Computed properties of Zn3InBiSe6 (R3)

This crystal was derived from Zn3In2Se6 (R3; itself a constructed crystal) by replacing 50% of the In by Tl in an ordered pattern, then replacing Tl by Bi.

We optimised the atoms and lattice with plane-wave r2SCAN in VASP, keeping the symmetry. For comparison we relaxed it with the hybrid HSE06 (VASP), PBEsol (VASP) and the machine-learned potential SevenNet-0.

Computing times, on virtual CPUs of a shared Intel Xeon server
Method | k-points | One run
r2SCAN (VASP) | 4×4×4 | not given
r2SCAN (GPAW) | 4×4×4 | 22 min on 6 CPUs
PBEsol (VASP) | 4×4×4 | not given
MS2 (GPAW) | 4×4×4 | 20 min on 6 CPUs
TASK (VASP) | 4×4×4 | not given
HSE06 (VASP) | 3×3×3 | not given
B3PW91 (VASP) | 2×2×2 | not given
SevenNet-0 | n/a | under 1 s on 1 CPU
One run is the wall time to compute the 11-atom cell from scratch, at fixed geometry with those k-points, plus any analysis of its bands, orbitals and charges, which differs between methods. Semilocal runs correct the energies, forces and stresses of HSE06 (VASP) for a coarse k-mesh, and a single run's time leaves them out.

Spin-orbit coupling is left out of the properties listed below, though the crystal holds Bi. The HSE06 k-mesh is coarse, which can put its gap about 0.05 eV off.

The crystal is trigonal (R3). Its primitive cell in extended XYZ format, in Å:
11
Lattice="3.5977 -2.0772 6.6339 0 4.1543 6.6339 -3.5977 -2.0772 6.6339" pbc="T T T"
Zn -2.294 -0.084 13.24
Zn 1.074 2.029 13.24
Zn 1.22 -1.945 13.24
Se 0 0 14.169
Se 0 0 7.445
Se 0 0 0.272
Se 1.627 -1.829 10.812
Se -2.397 -0.494 10.812
Se 0.771 2.323 10.812
Bi 0 0 17.24
In 0 0 10.068

Zn has 4 Se at 2.46 to 2.54 Å; In has 4 Se at 2.56 to 2.62 Å; Bi has 5 Se at 2.85 to 3.07 Å.

Band gap (eV): r2SCAN gives 1.57, HSE06 gives 1.95, PBEsol gives 1.13
Formation energy (eV/atom): r2SCAN gives −0.637, HSE06 gives −0.641, PBEsol gives −0.486, SevenNet-0 gives −0.559
Volume per atom (Å³): r2SCAN gives 27.04, HSE06 gives 27.39, PBEsol gives 26.26, SevenNet-0 gives 27.97
Bulk modulus (GPa): SevenNet-0 gives 29
Harmonic-mean electron mass (m_e): r2SCAN gives 0.232, HSE06 gives 0.237, PBEsol gives 0.204

In r2SCAN the gap is indirect; the valence edge is mainly Se p; the conduction edge is mainly Zn s and Se s.

At 0 K, SevenNet-0 finds no imaginary vibration at the zone centre.